Relaxed structures from a DFT study of an N vacancy near the interface of SiO2 on Si3N4

They can include metastable forms and reference structures, such as a clean host or a free molecule. Learned potentials proposed many of the starting structures, and made any amorphous part.

A periodic cell (H11N80O75Si97, charge -1), relaxed in r2SCAN:
263
Lattice="11.3 0 0 0 11.3 0 0.0291 0.0511 25.4063" pbc="T T T"
O 6.33 10.029 0.109
Si 6.903 8.514 0.235
Si 3.232 9.611 0.305
O 10.572 10.443 0.256
O 9.003 5.823 0.379
N 1.84 6.343 0.367
N 10.749 7.732 0.4
Si 9.658 2.134 0.622
O 11.113 2.833 0.847
O 5.013 5.837 0.792
N 4.227 8.264 0.794
N 1.714 9.118 0.904
Si 1.173 1.893 0.982
Si 6.148 4.722 1.086
N 3.794 11.033 1.056
Si 5.532 10.807 1.245
N 8.358 2.992 1.268
Si 3.493 3.725 1.338
Si 10.038 6.518 1.42
N 6.308 0.936 1.533
O 2.564 2.422 1.609
N 9.283 0.72 1.722
N 5.117 3.421 1.703
N 6.667 7.857 1.817
Si 10.652 10.977 1.821
Si 7.818 1.476 2.024
N 11.228 5.404 2
Si 1.571 5.982 1.992
N 0.676 0.76 2.131
N 2.75 4.818 2.411
N 7.137 5.187 2.441
Si 5.067 8.313 2.355
Si 5.562 2.039 2.643
Si 1.358 9.02 2.611
Si 8.063 3.783 2.777
N 11.025 9.627 2.817
N 5.235 9.957 2.77
Si 3.773 10.901 2.849
N 9.201 7.028 2.913
Si 7.443 6.841 2.972
H 10.293 8.946 2.985
N 1.594 7.358 3.122
N 7.108 2.418 3.361
H 3.781 6.668 3.413
N 4.32 1.171 3.499
Si 10.989 4.538 3.468
N 2.41 10.067 3.51
Si 0.621 1.591 3.725
N 0.84 3.307 3.696
N 4.43 7.399 3.669
N 9.476 3.809 3.752
Si 2.445 3.945 3.9
H 9.674 1.864 4.076
N 10.375 1.185 4.334
N 11.23 5.908 4.649
Si 9.742 6.7 4.578
N 6.86 7.358 4.574
N 1.898 1.073 4.746
Si 3.389 1.921 4.776
Si 1.5 6.675 4.773
N 2.472 5.264 4.936
Si 1.873 10.669 5.071
H 7.387 2.442 5.227
N 8.509 5.572 5.166
Si 5.269 7.209 5.16
Si 9.023 4 5.471
N 0.294 10.421 5.649
Si 10.23 0.33 5.755
N 9.315 7.822 5.845
Si 7.835 6.88 5.93
N 8.03 2.716 5.974
N 4.895 5.713 6.012
N 1.949 7.622 6.164
N 3.054 10.187 6.247
Si 3.384 4.935 6.343
H 10.95 4.85 6.32
N 8.867 10.734 6.279
N 4.056 1.666 6.369
H 5.493 10.811 6.38
N 5.088 8.318 6.529
N 10.229 4.204 6.618
Si 3.385 8.565 6.781
Si 9.28 9.148 6.898
Si 4.231 11.303 6.923
N 10.726 0.933 7.245
Si 0.343 10.711 7.347
Si 4.295 3.052 7.413
Si 5.841 5.336 7.436
N 7.045 6.615 7.409
Si 7.39 2.537 7.574
N 6.01 3.601 7.59
N 2.215 5.286 7.588
Si 1.808 6.896 7.811
N 7.692 9.21 7.75
Si 7.911 10.966 7.774
Si 6.334 8.19 7.856
N 6.727 0.958 7.957
N 10.753 9.367 7.953
N 1.596 0.283 8.121
Si 10.25 3.829 8.249
N 0.59 3.202 8.325
N 3.163 7.806 8.338
Si 0.483 1.544 8.407
N 8.882 2.795 8.516
N 4.166 11.142 8.664
Si 1.973 4.063 8.759
N 4.917 5.62 8.833
N 3.341 3.064 8.884
N 0.58 7.077 9.01
N 8.855 11.245 9.176
Si 0.228 8.732 9.329
Si 5.598 0.597 9.37
Si 4.282 7.076 9.447
Si 2.564 11.122 9.439
H 5.125 4.934 9.549
N 5.6 8.2 9.455
Si 9.351 1.544 9.601
N 10.211 4.945 9.551
N 1.685 9.67 9.882
N 11.029 1.317 9.963
H 9.304 5.07 9.976
Si 0.228 5.813 10.214
N 6.471 10.666 10.221
N 1.649 4.843 10.263
N 5.213 1.797 10.394
Si 3.674 2.334 10.486
N 2.337 1.119 10.667
Si 8.015 11.234 10.663
Si 5.853 9.214 10.821
N 10.885 8.812 10.912
N 8.398 1.636 10.995
N 3.808 6.558 11.032
H 8.787 7.166 11.002
Si 0.634 0.962 11.358
Si 2.874 5.083 11.424
Si 1.165 9.327 11.479
N 3.6 3.566 11.776
N 11.132 6.35 11.837
Si 9.956 7.649 11.752
O 7.006 8.794 11.934
N 4.444 9.251 11.899
N 8.683 10.808 12.225
Si 3.738 7.716 12.306
N 0.921 10.779 12.296
N 2.011 8.114 12.42
Si 9.054 1.225 12.49
N 10.751 1.683 12.597
O 2.197 5.533 12.845
O 5.62 4.797 12.916
Si 1.106 6.721 12.943
Si 7.412 9.999 12.991
N 6.072 11.126 13.045
Si 4.527 3.602 13.254
N 9.603 8.249 13.314
Si 4.588 10.319 13.303
H 10.129 9.102 13.485
O 3.243 11.201 13.547
O 8.036 1.68 13.701
O 5.398 2.324 13.678
N 4.653 7.116 13.737
Si 1.675 10.834 13.81
Si 6.008 6.025 13.887
O 7.462 6.809 13.885
Si 6.492 1.207 13.967
Si 0.095 1.97 14.125
O 1.199 3.142 14.176
O 0.765 6.98 14.52
Si 8.409 8.007 14.507
O 0.882 0.646 14.643
O 3.604 3.835 14.636
N 7.56 9.497 14.646
O 1.485 9.521 14.712
N 4.83 9.604 14.896
O 10.261 2.286 15.22
Si 4.499 7.973 15.229
O 6.192 5.222 15.301
Si 2.255 3.34 15.403
O 6.383 0.578 15.487
Si 1.501 8.096 15.45
Si 6.277 10.238 15.618
O 3.021 7.681 15.802
O 9.122 7.807 15.947
O 2.444 1.911 16.222
O 5.588 7.438 16.343
O 1.507 4.377 16.467
Si 6.314 6.014 16.695
Si 10.249 2.024 16.804
O 10.477 5.79 16.803
O 0.805 8.269 16.894
O 8.771 1.528 17.163
Si 9.296 6.814 17.203
O 6.183 9.972 17.234
Si 1.708 0.925 17.337
O 0.102 0.997 17.256
O 7.809 6.152 17.322
Si 0.191 4.681 17.401
O 1.978 10.598 17.477
O 10.564 3.379 17.6
O 5.492 5.132 17.733
Si 1.223 9.281 18.098
O 4.73 2.77 18.312
Si 7.999 1.767 18.55
O 7.316 3.241 18.588
O 9.686 7.519 18.626
Si 5.854 10.758 18.613
O 4.394 0.144 18.745
O 6.847 0.697 18.737
O 2.291 1.589 18.703
Si 5.833 3.897 18.699
O 11.1 9.739 18.74
O 0.577 5.143 18.891
Si 3.861 1.64 19.083
O 2.09 8.408 19.196
Si 9.994 8.843 19.518
O 9.077 1.448 19.709
O 8.574 9.564 19.771
O 6.044 9.813 19.929
O 5.737 4.583 20.155
O 3.842 6.542 20.171
Si 0.74 4.961 20.485
Si 2.512 7.45 20.458
O 3.967 2.122 20.621
O 1.842 3.788 20.679
O 1.331 6.418 20.935
Si 7.379 9.803 20.856
Si 4.839 5.585 21.048
O 10.629 8.692 21.015
Si 8.982 0.939 21.243
O 10.664 4.517 21.284
Si 3.141 3.224 21.461
O 7.672 11.284 21.505
O 10.243 11.299 21.628
O 2.903 8.41 21.715
O 3.98 4.529 21.939
O 5.808 6.494 21.944
O 8.969 2.364 22.024
O 7.293 8.653 22.001
Si 10.841 9.88 22.127
Si 10.061 3.501 22.444
O 1.114 10.178 22.395
O 2.681 2.4 22.748
O 11.305 2.609 22.943
Si 6.837 7.332 22.857
Si 2.192 9.117 22.972
O 8.111 6.4 23.259
O 10.12 9.317 23.454
Si 1.427 2.844 23.634
O 9.368 4.263 23.7
O 1.477 4.523 23.735
O 1.307 8.031 23.8
O 3.697 6.446 23.993
O 3.227 9.735 24.062
Si 8.351 5.289 24.438
N 6.14 7.682 24.379
H 9.535 1.728 24.649
Si 2.568 5.399 24.578
O 1.533 1.75 24.828
O 6.939 4.682 25.017
Si 9.994 9.127 25.049
Si 4.73 7.068 25.118
O 3.381 4.142 25.193
O 8.475 8.774 25.343
Si 1.112 7.857 25.396

A periodic cell (H11N80O75Si97, net moment 1 μB), relaxed in r2SCAN:
263
Lattice="11.3 0 0 0 11.3 0 0.0291 0.0511 25.4063" pbc="T T T"
O 6.328 10.072 0.131
Si 6.898 8.554 0.24
Si 3.23 9.661 0.311
O 10.56 10.486 0.278
O 9.009 5.84 0.372
N 1.84 6.381 0.359
N 10.75 7.771 0.407
Si 9.655 2.166 0.637
O 5.01 5.872 0.795
N 4.219 8.306 0.802
O 11.108 2.864 0.881
N 1.707 9.166 0.897
Si 1.172 1.927 1.002
Si 6.142 4.749 1.079
N 3.793 11.08 1.081
N 8.344 3.02 1.267
Si 3.497 3.751 1.328
Si 5.527 10.841 1.27
Si 10.038 6.544 1.407
N 6.296 0.968 1.583
O 2.569 2.452 1.624
N 5.116 3.451 1.714
N 9.282 0.764 1.756
N 6.655 7.898 1.826
Si 10.648 11.021 1.841
Si 7.811 1.513 2.043
N 11.231 5.433 1.996
Si 1.57 6.018 1.978
N 0.683 0.796 2.162
N 2.751 4.851 2.39
N 7.135 5.218 2.429
Si 5.054 8.35 2.363
Si 1.345 9.074 2.596
Si 5.557 2.084 2.685
Si 8.065 3.821 2.772
N 11.015 9.668 2.832
N 5.221 9.991 2.797
N 9.189 7.051 2.901
Si 3.773 10.96 2.877
Si 7.43 6.865 2.956
H 10.289 8.97 2.958
N 1.567 7.41 3.103
N 7.112 2.468 3.382
H 3.746 6.7 3.395
Si 11.001 4.556 3.455
N 2.397 10.12 3.505
N 4.328 1.227 3.59
N 0.863 3.338 3.717
N 9.494 3.817 3.736
N 4.413 7.41 3.667
Si 0.657 1.625 3.756
Si 2.459 3.991 3.885
H 9.696 1.868 4.069
N 10.409 1.218 4.365
Si 9.715 6.694 4.548
N 11.21 5.926 4.645
N 6.84 7.35 4.575
Si 1.452 6.739 4.737
N 1.927 1.121 4.819
Si 3.424 1.992 4.919
N 2.456 5.363 4.86
N 8.478 5.556 5.127
Si 5.252 7.183 5.146
Si 1.876 10.698 5.062
H 7.413 2.431 5.192
Si 9.028 4.004 5.448
N 0.306 10.422 5.647
Si 10.251 0.316 5.748
N 9.301 7.784 5.843
Si 7.816 6.851 5.919
N 8.05 2.706 5.951
N 4.864 5.652 6.02
N 1.912 7.643 6.16
N 3.038 10.165 6.225
Si 3.302 4.973 6.253
N 8.898 10.692 6.259
H 5.48 10.793 6.301
H 10.889 4.925 6.352
N 5.067 8.275 6.528
N 4.084 1.678 6.553
N 10.182 4.258 6.64
Si 3.365 8.55 6.769
Si 9.294 9.104 6.882
Si 4.218 11.247 6.881
N 10.716 0.898 7.265
Si 0.351 10.688 7.345
Si 5.815 5.295 7.439
N 7.02 6.578 7.397
Si 7.441 2.506 7.541
N 2.167 5.287 7.524
N 6.063 3.583 7.642
N 7.695 9.179 7.74
Si 7.963 10.92 7.734
Si 1.771 6.904 7.788
Si 6.328 8.159 7.844
N 6.77 0.889 7.868
N 10.754 9.344 7.946
Si 4.581 2.672 7.999
N 1.608 0.266 8.122
N 0.536 3.193 8.32
Si 10.211 3.829 8.255
N 3.139 7.787 8.328
Si 0.485 1.528 8.399
N 8.89 2.747 8.512
N 4.184 10.937 8.615
Si 1.875 4.118 8.713
N 4.891 5.603 8.83
N 3.21 3.168 8.894
N 0.546 7.052 8.998
Si 5.628 0.444 9.181
N 8.834 11.213 9.187
Si 0.205 8.704 9.331
Si 4.268 7.073 9.431
Si 2.579 11.034 9.408
N 5.596 8.198 9.451
Si 9.367 1.506 9.602
N 5.064 1.939 9.636
N 10.174 4.927 9.574
H 5.206 5.021 9.599
N 1.673 9.627 9.878
N 11.052 1.281 9.967
H 9.272 5.036 10.017
N 1.619 4.859 10.244
Si 0.188 5.809 10.228
N 6.406 10.723 10.281
Si 3.558 2.353 10.4
N 2.401 1.047 10.652
Si 7.998 11.233 10.674
Si 5.828 9.205 10.827
N 10.877 8.788 10.92
N 8.398 1.631 10.993
N 3.816 6.541 11.02
H 8.775 7.15 11.03
Si 0.633 0.91 11.371
Si 2.88 5.067 11.377
Si 1.165 9.283 11.48
N 3.648 3.526 11.712
Si 9.945 7.635 11.778
N 11.117 6.331 11.856
O 7.006 8.8 11.91
N 4.432 9.232 11.905
N 8.669 10.799 12.223
Si 3.736 7.687 12.309
N 0.948 10.743 12.294
N 2.01 8.067 12.407
Si 9.054 1.209 12.496
N 10.755 1.64 12.597
O 2.203 5.477 12.81
O 5.601 4.789 12.906
Si 1.114 6.674 12.944
Si 7.407 9.981 13
N 6.061 11.11 13.04
Si 4.524 3.587 13.245
N 9.59 8.244 13.333
Si 4.582 10.295 13.32
H 10.143 9.073 13.528
O 5.407 2.295 13.592
O 3.247 11.195 13.55
O 8.03 1.662 13.701
N 4.645 7.097 13.737
Si 1.685 10.804 13.823
Si 6.003 6.01 13.891
O 7.45 6.806 13.88
Si 6.489 1.185 13.972
Si 0.095 1.933 14.132
O 1.21 3.096 14.159
O 0.792 6.937 14.522
Si 8.396 7.995 14.527
O 0.867 0.6 14.648
O 3.601 3.793 14.612
O 1.517 9.473 14.696
N 7.544 9.488 14.651
N 4.822 9.582 14.901
O 10.259 2.266 15.213
Si 4.501 7.949 15.237
O 6.193 5.195 15.294
Si 2.248 3.311 15.401
O 6.357 0.569 15.486
Si 1.514 8.059 15.462
Si 6.261 10.225 15.636
O 3.032 7.644 15.822
O 9.108 7.803 15.963
O 2.438 1.888 16.218
O 5.615 7.42 16.323
O 1.504 4.362 16.444
Si 6.325 5.989 16.693
Si 10.24 2.023 16.806
O 10.492 5.8 16.802
O 0.806 8.259 16.891
O 8.757 1.539 17.154
Si 9.299 6.805 17.218
O 6.159 9.966 17.244
O 0.093 0.996 17.258
O 7.819 6.12 17.315
Si 1.699 0.917 17.35
Si 0.197 4.679 17.398
O 1.968 10.592 17.474
O 10.559 3.385 17.584
O 5.483 5.126 17.726
Si 1.217 9.274 18.102
O 4.713 2.776 18.325
Si 7.987 1.773 18.547
O 7.301 3.244 18.588
O 9.678 7.511 18.64
Si 5.839 10.762 18.626
O 6.839 0.697 18.721
O 2.279 1.592 18.709
Si 5.82 3.9 18.71
O 11.09 9.728 18.733
O 4.381 0.15 18.753
O 0.596 5.134 18.884
Si 3.848 1.645 19.099
O 2.091 8.412 19.196
Si 9.986 8.843 19.529
O 9.071 1.457 19.699
O 8.565 9.566 19.771
O 6.037 9.822 19.939
O 5.733 4.601 20.157
O 3.842 6.556 20.184
Si 0.745 4.969 20.485
Si 2.512 7.464 20.467
O 3.958 2.125 20.635
O 1.847 3.8 20.69
O 1.327 6.431 20.931
Si 7.377 9.818 20.86
O 10.625 8.71 21.026
Si 4.839 5.6 21.06
Si 8.98 0.957 21.237
O 10.664 4.529 21.276
Si 3.143 3.235 21.477
O 7.671 11.302 21.498
O 10.243 11.32 21.618
O 2.9 8.433 21.718
O 8.969 2.382 22.014
O 3.986 4.539 21.951
O 5.807 6.51 21.956
O 7.291 8.677 22.01
Si 10.842 9.906 22.129
Si 10.057 3.519 22.438
O 1.115 10.21 22.39
O 2.678 2.419 22.767
Si 6.832 7.358 22.864
O 11.299 2.632 22.952
Si 2.196 9.154 22.971
O 8.109 6.431 23.267
O 10.122 9.362 23.467
Si 1.421 2.87 23.643
O 9.358 4.281 23.692
O 1.472 4.55 23.742
O 1.307 8.07 23.798
O 3.698 6.481 23.995
O 3.227 9.777 24.068
Si 8.348 5.31 24.432
N 6.136 7.721 24.387
Si 2.569 5.429 24.572
H 9.546 1.748 24.667
O 1.52 1.785 24.848
O 6.934 4.71 25.013
Si 4.724 7.106 25.123
Si 9.99 9.169 25.06
O 3.387 4.17 25.185
Si 1.111 7.897 25.39
O 8.472 8.808 25.361

A periodic cell (H11N80O75Si97, charge +1), relaxed in r2SCAN:
263
Lattice="11.3 0 0 0 11.3 0 0.0291 0.0511 25.4063" pbc="T T T"
O 6.337 10.059 0.123
Si 6.906 8.54 0.231
N 1.85 6.362 0.337
Si 3.239 9.653 0.288
O 10.563 10.474 0.273
O 9.006 5.828 0.372
N 10.763 7.758 0.401
Si 9.658 2.161 0.626
O 5.01 5.862 0.8
N 4.22 8.295 0.793
O 11.112 2.851 0.886
N 1.713 9.161 0.87
Si 1.177 1.912 0.993
Si 6.144 4.739 1.071
N 3.8 11.069 1.071
N 8.347 3.012 1.265
Si 3.506 3.732 1.314
Si 5.535 10.832 1.256
Si 10.043 6.533 1.389
N 6.302 0.957 1.577
O 2.572 2.439 1.627
N 5.122 3.437 1.713
N 9.287 0.757 1.752
N 6.653 7.887 1.823
Si 10.646 11.011 1.828
Si 1.578 5.984 1.942
Si 7.817 1.503 2.035
N 11.235 5.416 1.986
N 0.688 0.778 2.155
Si 5.054 8.346 2.347
N 2.761 4.829 2.392
N 7.131 5.207 2.432
Si 1.345 9.079 2.557
Si 5.564 2.071 2.677
Si 8.062 3.808 2.767
N 11.018 9.659 2.824
N 5.229 9.982 2.789
Si 7.432 6.855 2.939
N 9.189 7.044 2.888
H 10.298 8.95 2.921
Si 3.78 10.944 2.859
N 1.562 7.409 3.054
N 7.115 2.454 3.381
Si 10.996 4.529 3.433
H 3.806 6.67 3.409
N 2.406 10.096 3.495
N 4.332 1.207 3.582
Si 0.652 1.6 3.742
N 0.859 3.315 3.712
N 9.493 3.803 3.734
N 4.417 7.431 3.682
Si 2.463 3.943 3.876
H 9.684 1.817 4.057
N 10.41 1.188 4.363
Si 9.691 6.689 4.53
N 11.185 5.929 4.629
Si 1.409 6.715 4.626
N 6.866 7.351 4.579
N 1.924 1.092 4.809
N 2.385 5.329 4.812
Si 3.419 1.966 4.889
Si 1.875 10.674 5.043
N 8.47 5.54 5.121
Si 5.29 7.248 5.145
H 7.423 2.42 5.184
Si 9.035 3.993 5.443
Si 10.257 0.29 5.746
N 0.317 10.378 5.65
N 8.054 2.698 5.948
Si 7.825 6.83 5.932
N 9.31 7.762 5.858
N 4.783 5.726 6.058
Si 3.107 5.702 6.228
N 2.184 7.415 6.156
N 3.017 10.145 6.244
N 8.908 10.672 6.269
H 5.432 10.861 6.265
H 10.887 4.933 6.35
N 4.043 1.724 6.559
N 10.184 4.263 6.64
N 5.13 8.324 6.558
Si 3.457 8.59 6.836
Si 9.311 9.087 6.892
Si 4.18 11.284 6.886
N 10.738 0.884 7.253
Si 0.373 10.682 7.346
Si 5.775 5.296 7.448
N 7.009 6.554 7.397
Si 7.446 2.504 7.534
N 6.043 3.583 7.616
N 2.179 5.309 7.585
N 7.737 9.162 7.775
Si 7.985 10.913 7.75
N 6.777 0.88 7.867
Si 6.375 8.149 7.883
N 10.785 9.328 7.949
Si 4.608 2.64 8.037
Si 1.791 6.916 7.953
N 1.621 0.266 8.129
N 0.553 3.191 8.306
Si 10.222 3.828 8.254
Si 0.49 1.524 8.4
N 3.18 7.809 8.379
N 8.896 2.747 8.508
N 4.186 10.934 8.611
Si 1.891 4.098 8.733
N 3.244 3.178 8.903
N 4.891 5.6 8.86
N 0.542 7.073 9.071
Si 5.643 0.423 9.184
N 8.85 11.22 9.199
Si 0.195 8.739 9.379
Si 2.58 11.042 9.429
Si 4.316 7.071 9.493
N 5.639 8.187 9.484
Si 9.372 1.518 9.617
N 5.079 1.92 9.646
N 10.185 4.917 9.583
H 5.204 5 9.616
N 1.673 9.636 9.899
N 11.061 1.291 9.97
H 9.276 5.035 10.008
N 1.63 4.855 10.256
Si 0.184 5.786 10.277
N 6.424 10.714 10.285
Si 3.574 2.356 10.419
N 2.41 1.059 10.655
Si 8.012 11.237 10.691
Si 5.852 9.206 10.864
N 8.404 1.638 11.004
H 8.787 7.158 11.047
N 10.877 8.807 10.961
N 3.831 6.539 11.054
Si 0.633 0.921 11.388
Si 2.891 5.063 11.402
Si 1.177 9.292 11.513
N 3.665 3.527 11.723
Si 9.946 7.642 11.811
N 11.118 6.332 11.884
O 7.031 8.805 11.934
N 4.446 9.232 11.923
N 8.683 10.809 12.236
Si 3.749 7.692 12.344
N 0.97 10.76 12.307
N 2.018 8.064 12.417
Si 9.063 1.22 12.512
N 10.765 1.652 12.604
O 2.203 5.473 12.824
O 5.603 4.798 12.921
Si 1.123 6.675 12.97
Si 7.428 9.989 13.027
N 6.078 11.114 13.05
Si 4.537 3.59 13.27
Si 4.599 10.302 13.343
N 9.595 8.246 13.362
O 5.419 2.297 13.599
H 10.161 9.063 13.572
O 3.265 11.206 13.561
O 8.04 1.671 13.713
N 4.646 7.101 13.762
Si 1.703 10.816 13.843
Si 6.009 6.013 13.915
O 7.45 6.815 13.896
Si 6.5 1.19 13.989
Si 0.103 1.941 14.148
O 1.224 3.096 14.165
O 0.805 6.944 14.54
O 3.608 3.793 14.626
Si 8.398 7.997 14.556
O 0.869 0.603 14.659
O 1.538 9.475 14.696
N 7.558 9.497 14.674
N 4.836 9.586 14.918
O 10.263 2.271 15.221
O 6.201 5.194 15.311
Si 4.51 7.955 15.266
Si 2.256 3.308 15.417
O 6.365 0.573 15.5
Si 1.524 8.069 15.483
Si 6.273 10.231 15.661
O 3.04 7.655 15.848
O 9.108 7.802 15.987
O 2.444 1.883 16.226
O 5.629 7.42 16.339
O 1.508 4.359 16.452
Si 6.333 5.985 16.714
Si 10.241 2.022 16.816
O 10.5 5.798 16.808
O 0.799 8.271 16.897
O 8.758 1.533 17.158
Si 9.306 6.797 17.237
O 0.097 0.997 17.261
O 7.827 6.11 17.332
O 6.167 9.964 17.261
Si 1.702 0.917 17.363
Si 0.2 4.676 17.408
O 1.971 10.592 17.482
O 10.56 3.384 17.593
O 5.483 5.124 17.74
Si 1.216 9.278 18.114
O 4.718 2.769 18.321
Si 7.99 1.769 18.553
O 7.306 3.241 18.59
Si 5.841 10.76 18.643
O 6.84 0.695 18.734
O 2.283 1.593 18.718
Si 5.823 3.891 18.715
O 9.688 7.503 18.655
O 11.091 9.732 18.744
O 4.381 0.144 18.759
O 0.602 5.131 18.892
Si 3.854 1.641 19.101
O 2.091 8.403 19.194
Si 9.99 8.84 19.537
O 9.076 1.452 19.703
O 8.568 9.559 19.778
O 6.037 9.817 19.953
O 5.733 4.583 20.167
O 3.846 6.543 20.18
Si 0.751 4.963 20.492
Si 2.518 7.453 20.461
O 3.972 2.123 20.636
O 1.849 3.791 20.699
O 1.335 6.424 20.94
Si 7.38 9.813 20.867
O 10.632 8.704 21.031
Si 4.84 5.588 21.061
Si 8.981 0.951 21.24
O 10.67 4.523 21.285
Si 3.15 3.227 21.477
O 7.675 11.295 21.508
O 10.246 11.318 21.626
O 2.913 8.43 21.706
O 8.966 2.377 22.019
O 3.985 4.534 21.961
O 5.809 6.501 21.955
O 7.298 8.67 22.018
Si 10.847 9.904 22.127
Si 10.06 3.508 22.437
O 1.12 10.207 22.393
O 2.686 2.4 22.764
Si 6.839 7.346 22.856
O 11.298 2.614 22.953
Si 2.205 9.149 22.953
O 8.114 6.418 23.263
O 10.127 9.349 23.464
Si 1.424 2.849 23.63
O 9.367 4.266 23.701
O 1.478 4.53 23.734
O 1.322 8.056 23.781
O 3.712 6.466 23.985
O 3.241 9.768 24.052
Si 8.351 5.297 24.423
N 6.146 7.704 24.386
Si 2.584 5.408 24.546
H 9.55 1.739 24.66
O 1.526 1.77 24.844
O 6.936 4.699 25.012
Si 4.733 7.091 25.115
Si 9.996 9.156 25.052
O 3.398 4.154 25.176
Si 1.121 7.881 25.367
O 8.485 8.79 25.379
